Crystal record: ZnHg2In3P3S3 (Cm)

This crystal was modelled from HgInPSe (R3m; itself a constructed crystal) by replacing Se by S, then replacing 33.3% of the Hg by Zn in an ordered pattern.

Method
We optimised the atoms and lattice with plane-wave HSE06 in VASP, keeping the symmetry. For comparison we relaxed it with r2SCAN (VASP).

Computing times, on virtual CPUs of a shared AMD EPYC server
Method | k-points | One run
HSE06 (VASP) | 2×2×2 | 6.7 min on 8 CPUs
r2SCAN (VASP) | 4×4×4 | 4.4 min on 8 CPUs
mTASK (VASP) | 4×4×4 | 20 min on 6 CPUs
Hartree-Fock (VASP) | 2×2×2 | 3.1 min on 12 CPUs
One run is the wall time to compute the 12-atom cell from scratch, at fixed geometry with those k-points, plus any analysis of its bands, orbitals and charges, which differs between methods. Semilocal runs correct the energies, forces and stresses of HSE06 (VASP) for a coarse k-mesh, and a single run's time leaves them out.

Spin-orbit coupling is left out of the properties listed below, though the crystal holds Hg. The formation energy's elemental references include orthorhombic P and the S8 molecule. The HSE06 k-mesh is coarse, which can put its gap about 0.1 eV off.

Properties
Band gap (eV): HSE06 gives 1.20, r2SCAN gives 0.72
Formation energy (eV/atom): HSE06 gives −0.401, r2SCAN gives −0.426
Volume per atom (Å³): HSE06 gives 24.86, r2SCAN gives 24.83

In HSE06 the gap is direct in this ordered cell. Hartree-Fock typically makes a semiconductor's gap 5.9 eV too wide. Hartree-Fock in the program VASP disagrees on the band gap, giving 7.05 eV. PBEsol in the program VASP disagrees on the band gap, giving 0.29 eV.

Stability
At 0 K, the machine-learned potential PET-MAD-S 1.6+D3(BJ) finds no imaginary vibration at the zone centre. Its HSE06 energy of mixing from HgInPS and ZnInPS in the R3m structure is −4 meV/atom.

Structure
The crystal is monoclinic, Cm (No. 8), with a = 7.153 Å, b = 12.401 Å, c = 7.133 Å, β = 109.5°. Its sites are P 4b (0.380, 0.1677, 0.639), 2a (0.890, 0, 0.674); S 4b (0.393, 0.3432, 0.156), 2a (0.369, 0, 0.155); In 4b (0.007, 0.1617, 0.530), 2a (0.515, 0, 0.530); Zn 2a (0.011, 0, 0.033); Hg 4b (0.002, 0.3328, 0.006).